Relaxed structures: BiF2Cl

The outermost plane of F on both faces of a (001) film of BiF2Cl was replaced by H or Br. The film has 16 atoms in its cell. They relaxed, at the in-plane lattice that an earlier step gave it.

A (001) film of BiF2Cl, about 14 Å thick (on the ordered crystal's own axes), relaxed in PBEsol (Quantum ESPRESSO):
16
Lattice="3.8494 0 0 -1.9247 4.9516 0 0 0 26.3977" pbc="T T F"
F 0 1.996 6.565
Cl 0 4.645 7.698
Bi 1.925 2.308 7.823
F 0 1.765 9.161
F 1.925 3.181 10.079
Cl 1.925 0.464 11.401
Bi 0 2.539 11.411
F 1.925 3.207 12.72
F 0 1.744 13.678
Bi 1.925 2.413 14.987
Cl 0 4.488 14.996
F 0 1.771 16.318
F 1.925 3.187 17.237
Bi 0 2.644 18.574
Cl 1.925 0.306 18.7
F 1.925 2.955 19.833

A (001) film of BiF2Cl, about 14 Å thick (on the ordered crystal's own axes), relaxed in LDA (SIESTA):
16
Lattice="3.8494 0 0 -1.9247 4.9516 0 0 0 26.3977" pbc="T T F"
F 0 1.938 6.663
Bi 1.925 2.315 7.903
Cl 0 4.571 7.874
F 0 1.737 9.229
F 1.925 3.207 10.117
Cl 1.925 0.496 11.445
Bi 0 2.567 11.439
F 1.925 3.237 12.73
F 0 1.715 13.667
Bi 1.925 2.385 14.958
Cl 0 4.456 14.953
F 0 1.745 16.281
F 1.925 3.214 17.168
Cl 1.925 0.38 18.524
Bi 0 2.636 18.494
F 1.925 3.014 19.735

A (001) film of BiF2Cl, about 14 Å thick (on the ordered crystal's own axes), with H for the outermost F, relaxed in PBEsol (Quantum ESPRESSO):
16
Lattice="3.8494 0 0 -1.9247 4.9516 0 0 0 26.2536" pbc="T T F"
H 0 2.12 6.667
Cl 0 4.699 7.336
Bi 1.925 2.297 7.744
F 0 1.731 9.115
F 1.925 3.236 10.02
Cl 1.925 0.487 11.312
Bi 0 2.557 11.341
F 1.925 3.217 12.66
F 0 1.734 13.594
Bi 1.925 2.395 14.912
Cl 0 4.464 14.941
F 0 1.716 16.233
F 1.925 3.22 17.139
Bi 0 2.655 18.51
Cl 1.925 0.253 18.917
H 1.925 2.832 19.587

A (001) film of BiF2Cl, about 14 Å thick (on the ordered crystal's own axes), with H for the outermost F, relaxed in LDA (SIESTA):
16
Lattice="3.8494 0 0 -1.9247 4.9516 0 0 0 26.2536" pbc="T T F"
H 0 1.886 6.739
Cl 0 4.452 7.644
Bi 1.925 2.133 7.837
F 0 1.599 9.197
F 1.925 3.18 10.038
Cl 1.925 0.469 11.377
Bi 0 2.543 11.364
F 1.925 3.224 12.653
F 0 1.728 13.601
Bi 1.925 2.409 14.89
Cl 0 4.482 14.877
F 0 1.772 16.216
F 1.925 3.352 17.057
Bi 0 2.819 18.417
Cl 1.925 0.5 18.609
H 1.925 3.066 19.514

A (001) film of BiF2Cl, about 14 Å thick (on the ordered crystal's own axes), with Br for the outermost F, relaxed in PBEsol (Quantum ESPRESSO):
16
Lattice="3.8494 0 0 -1.9247 4.9516 0 0 0 26.2536" pbc="T T F"
Br 0 1.928 5.652
Bi 1.925 2.407 7.722
Cl 0 4.618 7.776
F 0 1.792 8.998
F 1.925 3.19 10.053
Cl 1.925 0.458 11.332
Bi 0 2.543 11.337
F 1.925 3.2 12.661
F 0 1.751 13.593
Bi 1.925 2.408 14.916
Cl 0 4.493 14.921
F 0 1.762 16.2
F 1.925 3.16 17.255
Cl 1.925 0.334 18.478
Bi 0 2.545 18.531
Br 1.925 3.024 20.602

A (001) film of BiF2Cl, about 14 Å thick (on the ordered crystal's own axes), with Br for the outermost F, relaxed in LDA (SIESTA):
16
Lattice="3.8494 0 0 -1.9247 4.9516 0 0 0 26.2536" pbc="T T F"
Br 0 1.859 5.759
Bi 1.925 2.435 7.807
Cl 0 4.583 7.925
F 0 1.771 9.071
F 1.925 3.227 10.09
Cl 1.925 0.49 11.367
Bi 0 2.561 11.362
F 1.925 3.228 12.668
F 0 1.724 13.586
Bi 1.925 2.391 14.891
Cl 0 4.462 14.886
F 0 1.724 16.163
F 1.925 3.181 17.183
Cl 1.925 0.368 18.329
Bi 0 2.516 18.446
Br 1.925 3.093 20.494
